Relaxed structures: I41/a HfGeO4(001) on Fm-3m Xe(100)

4 cells of HfGeO4(001) on 5 of Xe(100), with [010] along [01-3]; the film is strained by −0.1% and −0.1% in the plane and +0.3% along its normal. The learned potential PET-MAD placed the film on the substrate, for up to three pairs of terminations. DFT then relaxed up to 6 Å on each side of the interface, with the rest of the substrate held and the rest of the film rigid, and the same atoms of each slab alone.

The interface (28 Ge, 28 Hf, 112 O and 30 Xe atoms), relaxed in r2SCAN+rVV10:
198
Lattice="4.3282 8.6563 0 -8.6563 4.3282 0 0 0 50.4" pbc="T T F"
Xe -2.187 2.17 6.968
Xe -6.515 6.498 6.968
Xe -2.187 6.498 6.968
Xe 2.141 6.498 6.968
Xe -2.187 10.826 6.968
Xe -4.339 4.323 10.126
Xe -0.011 4.323 10.126
Xe -4.339 8.651 10.126
Xe -0.011 8.651 10.126
Xe 4.317 8.651 10.126
Xe -2.164 2.164 13.246
Xe -6.492 6.492 13.246
Xe -2.164 6.492 13.246
Xe 2.164 6.492 13.246
Xe -2.164 10.82 13.246
Xe 0 0 16.306
Xe -4.328 4.328 16.306
Xe 0 4.328 16.306
Xe -4.328 8.656 16.306
Xe 0 8.656 16.306
Xe -2.161 2.156 19.478
Xe -6.49 6.446 19.496
Xe -2.163 6.458 19.451
Xe 2.196 6.477 19.502
Xe -2.134 10.797 19.474
Xe -4.218 8.547 22.537
Xe -0.032 4.37 22.58
Xe -4.393 4.21 22.75
Xe -8.634 4.326 22.72
Xe 0.12 8.684 22.709
O -2.581 2.761 25.881
O 0.572 3.512 25.902
O -6.908 4.931 25.89
O -3.76 5.699 25.893
O -0.421 7.078 25.892
O 2.727 7.844 25.89
O -4.754 9.262 25.902
O -1.602 10.015 25.883
Ge -1.009 3.139 26.611
Ge -5.335 5.31 26.611
Ge 1.154 7.467 26.611
Ge -3.173 9.636 26.612
Hf 0.073 10.716 26.849
Hf -2.09 6.388 26.863
Hf -6.419 8.552 26.868
Hf -4.255 12.88 26.851
O -0.777 1.637 27.564
O -5.098 3.805 27.558
O -1.244 4.639 27.567
O 1.386 5.968 27.572
O -5.569 6.807 27.573
O -2.936 8.137 27.568
O 0.917 8.97 27.561
O -3.404 11.139 27.565
O -3.015 2.662 28.579
O 0.998 3.619 28.59
O -7.342 4.828 28.581
O -3.329 5.784 28.587
O -0.851 6.992 28.587
O 3.162 7.948 28.582
O -5.179 9.156 28.59
O -1.167 10.114 28.58
Ge -3.172 4.221 29.396
Hf 0.074 5.306 29.405
Ge -7.5 6.386 29.4
Hf -4.254 7.47 29.404
Ge -1.009 8.555 29.396
Hf 2.238 9.634 29.4
Ge -5.337 10.719 29.4
Hf -2.09 11.799 29.4
O -0.387 1.894 30.254
O -4.714 4.058 30.252
O -1.632 4.388 30.254
O 1.779 6.223 30.256
O -5.96 6.554 30.257
O -2.549 8.388 30.254
O 0.533 8.718 30.253
O -3.795 10.883 30.255
O -2.717 2.221 31.177
O 0.699 4.061 31.179
O -7.045 4.385 31.178
O -3.629 6.225 31.178
O -0.553 6.55 31.178
O 2.863 8.389 31.177
O -4.881 8.714 31.179
O -1.465 10.554 31.177
Hf -1.01 3.142 32.033
Hf -5.338 5.307 32.033
Ge -2.091 6.388 32.034
Hf 1.155 7.471 32.033
Ge -6.419 8.552 32.034
Hf -3.174 9.635 32.033
Ge 0.073 10.716 32.034
Ge -4.255 12.88 32.034
O -0.086 1.433 32.896
O -4.414 3.597 32.896
O -1.934 4.85 32.897
O 2.078 5.761 32.896
O -6.262 7.014 32.897
O -2.25 7.925 32.896
O 0.23 9.178 32.897
O -4.098 11.342 32.897
O -2.251 2.513 33.788
O 0.231 3.769 33.788
O -6.58 4.677 33.788
O -4.097 5.933 33.788
O -0.087 6.841 33.788
O 2.395 8.097 33.788
O -4.415 9.005 33.788
O -1.933 10.261 33.788
Hf -3.173 4.224 34.653
Ge 0.073 5.306 34.654
Hf -7.501 6.388 34.653
Ge -4.255 7.47 34.654
Hf -1.009 8.553 34.653
Ge 2.237 9.634 34.654
Hf -5.337 10.717 34.653
Ge -2.091 11.798 34.654
O -0.553 1.135 35.517
O -4.881 3.3 35.517
O -1.464 5.147 35.517
O 1.611 5.464 35.517
O -5.792 7.311 35.517
O -2.717 7.628 35.517
O 0.7 9.475 35.517
O -3.628 11.639 35.517
O -2.546 2.984 36.41
O 0.528 3.3 36.409
O -6.874 5.148 36.41
O -3.8 5.464 36.409
O -0.382 7.312 36.41
O 2.692 7.628 36.409
O -4.71 9.476 36.41
O -1.636 9.792 36.409
Ge -1.009 3.141 37.273
Ge -5.337 5.306 37.273
Hf -2.092 6.389 37.273
Ge 1.155 7.47 37.273
Hf -6.42 8.553 37.273
Ge -3.173 9.634 37.273
Hf 0.072 10.717 37.273
Hf -4.256 12.881 37.273
O -0.852 1.604 38.137
O -5.18 3.768 38.137
O -1.168 4.679 38.136
O 1.312 5.932 38.137
O -5.496 6.843 38.136
O -3.016 8.096 38.137
O 0.996 9.007 38.136
O -3.332 11.171 38.136
O -3.008 2.682 39.049
O 0.988 3.601 39.05
O -7.336 4.846 39.049
O -3.34 5.765 39.05
O -0.844 7.011 39.049
O 3.152 7.929 39.05
O -5.172 9.175 39.049
O -1.176 10.094 39.05
Ge -3.173 4.224 39.905
Hf 0.071 5.306 39.906
Ge -7.501 6.388 39.905
Hf -4.257 7.47 39.906
Ge -1.009 8.552 39.905
Hf 2.236 9.634 39.906
Ge -5.337 10.716 39.905
Hf -2.093 11.798 39.906
O -0.401 1.894 40.72
O -4.729 4.059 40.72
O -1.615 4.382 40.72
O 1.763 6.223 40.72
O -5.943 6.546 40.72
O -2.565 8.387 40.72
O 0.549 8.711 40.72
O -3.779 10.875 40.72
O -2.753 2.286 41.742
O 0.735 3.99 41.743
O -7.081 4.45 41.742
O -3.593 6.154 41.743
O -0.589 6.614 41.742
O 2.899 8.318 41.743
O -4.917 8.778 41.742
O -1.429 10.482 41.743
Hf -1.008 3.137 42.438
Hf -5.337 5.301 42.438
Hf 1.156 7.465 42.438
Hf -3.172 9.629 42.438
Ge -2.091 6.383 42.695
Ge -6.419 8.547 42.695
Ge 0.073 10.711 42.695
Ge -4.255 12.875 42.695
O -0.308 1.468 43.415
O -4.637 3.632 43.415
O -1.705 4.807 43.416
O 1.856 5.797 43.415
O -6.033 6.971 43.416
O -2.473 7.961 43.415
O 0.459 9.135 43.416
O -3.869 11.299 43.416

The strained slab of I41/a HfGeO4(001) alone (28 Ge, 28 Hf and 112 O atoms), relaxed in r2SCAN+rVV10:
168
Lattice="4.3282 8.6563 0 -8.6563 4.3282 0 0 0 30.72" pbc="T T F"
O -2.583 2.76 6.598
O 0.566 3.523 6.598
O -6.912 4.924 6.598
O -3.762 5.687 6.598
O -0.419 7.088 6.598
O 2.731 7.851 6.598
O -4.748 9.252 6.598
O -1.598 10.015 6.598
Ge -1.008 3.141 7.318
Ge -5.337 5.305 7.318
Ge 1.156 7.47 7.318
Ge -3.173 9.634 7.318
Hf -2.091 6.388 7.567
Hf -6.419 8.552 7.567
Hf 0.074 10.716 7.567
Hf -4.255 12.88 7.567
O -0.774 1.641 8.273
O -5.102 3.805 8.273
O -1.243 4.642 8.273
O 1.391 5.969 8.273
O -5.571 6.806 8.273
O -2.938 8.133 8.273
O 0.921 8.97 8.273
O -3.407 11.134 8.273
O -3.014 2.664 9.291
O 0.998 3.62 9.291
O -7.342 4.828 9.292
O -3.331 5.784 9.291
O -0.85 6.992 9.291
O 3.162 7.948 9.291
O -5.178 9.156 9.292
O -1.167 10.112 9.291
Ge -3.172 4.224 10.105
Hf 0.075 5.306 10.109
Ge -7.5 6.388 10.105
Hf -4.254 7.47 10.109
Ge -1.008 8.552 10.105
Hf 2.239 9.634 10.109
Ge -5.336 10.716 10.105
Hf -2.09 11.798 10.109
O -0.384 1.893 10.961
O -4.712 4.058 10.961
O -1.631 4.391 10.961
O 1.78 6.222 10.961
O -5.96 6.555 10.961
O -2.548 8.386 10.961
O 0.533 8.719 10.961
O -3.796 10.883 10.961
O -2.716 2.222 11.884
O 0.701 4.062 11.884
O -7.044 4.386 11.883
O -3.627 6.226 11.884
O -0.552 6.55 11.884
O 2.865 8.39 11.884
O -4.88 8.715 11.883
O -1.463 10.554 11.884
Hf -1.008 3.143 12.738
Hf -5.336 5.307 12.738
Ge -2.089 6.388 12.739
Hf 1.156 7.471 12.738
Ge -6.417 8.552 12.739
Hf -3.172 9.635 12.738
Ge 0.075 10.716 12.739
Ge -4.253 12.88 12.739
O -0.084 1.433 13.602
O -4.412 3.598 13.602
O -1.932 4.85 13.602
O 2.08 5.762 13.602
O -6.26 7.015 13.602
O -2.248 7.926 13.602
O 0.232 9.179 13.602
O -4.096 11.343 13.602
O -2.249 2.514 14.493
O 0.233 3.77 14.493
O -6.578 4.678 14.493
O -4.095 5.934 14.493
O -0.085 6.842 14.493
O 2.397 8.098 14.493
O -4.414 9.006 14.493
O -1.931 10.262 14.493
Hf -3.171 4.225 15.358
Ge 0.075 5.306 15.359
Hf -7.499 6.389 15.358
Ge -4.253 7.47 15.359
Hf -1.007 8.553 15.358
Ge 2.239 9.635 15.359
Hf -5.335 10.717 15.358
Ge -2.089 11.799 15.359
O -0.552 1.136 16.222
O -4.88 3.3 16.222
O -1.462 5.147 16.222
O 1.613 5.464 16.222
O -5.79 7.312 16.222
O -2.716 7.628 16.222
O 0.702 9.476 16.222
O -3.626 11.64 16.222
O -2.544 2.984 17.115
O 0.53 3.3 17.114
O -6.872 5.149 17.115
O -3.798 5.464 17.114
O -0.38 7.313 17.115
O 2.694 7.628 17.114
O -4.708 9.477 17.115
O -1.634 9.792 17.114
Ge -1.007 3.142 17.979
Ge -5.335 5.306 17.979
Hf -2.09 6.389 17.977
Ge 1.157 7.47 17.979
Hf -6.418 8.553 17.977
Ge -3.171 9.634 17.979
Hf 0.074 10.717 17.977
Hf -4.254 12.882 17.977
O -0.85 1.604 18.842
O -5.178 3.768 18.842
O -1.166 4.679 18.841
O 1.314 5.933 18.842
O -5.494 6.844 18.841
O -3.014 8.097 18.842
O 0.998 9.008 18.841
O -3.33 11.172 18.841
O -3.006 2.683 19.755
O 0.99 3.602 19.755
O -7.334 4.847 19.755
O -3.338 5.766 19.755
O -0.842 7.011 19.755
O 3.154 7.93 19.755
O -5.17 9.175 19.755
O -1.174 10.094 19.755
Ge -3.171 4.224 20.61
Hf 0.073 5.306 20.612
Ge -7.499 6.388 20.61
Hf -4.255 7.47 20.612
Ge -1.007 8.552 20.61
Hf 2.237 9.634 20.612
Ge -5.335 10.717 20.61
Hf -2.091 11.799 20.612
O -0.399 1.895 21.426
O -4.728 4.059 21.426
O -1.613 4.383 21.425
O 1.765 6.223 21.426
O -5.941 6.547 21.425
O -2.564 8.387 21.426
O 0.551 8.711 21.425
O -3.777 10.875 21.425
O -2.751 2.287 22.447
O 0.737 3.99 22.448
O -7.079 4.451 22.447
O -3.591 6.154 22.448
O -0.587 6.615 22.447
O 2.901 8.319 22.448
O -4.915 8.779 22.447
O -1.427 10.483 22.448
Hf -1.007 3.138 23.143
Hf -5.335 5.302 23.143
Hf 1.157 7.466 23.143
Hf -3.171 9.63 23.143
Ge -2.089 6.383 23.4
Ge -6.418 8.548 23.4
Ge 0.075 10.712 23.4
Ge -4.253 12.876 23.4
O -0.307 1.469 24.12
O -4.635 3.633 24.12
O -1.703 4.807 24.121
O 1.857 5.797 24.12
O -6.031 6.971 24.121
O -2.471 7.961 24.12
O 0.461 9.135 24.121
O -3.867 11.3 24.121
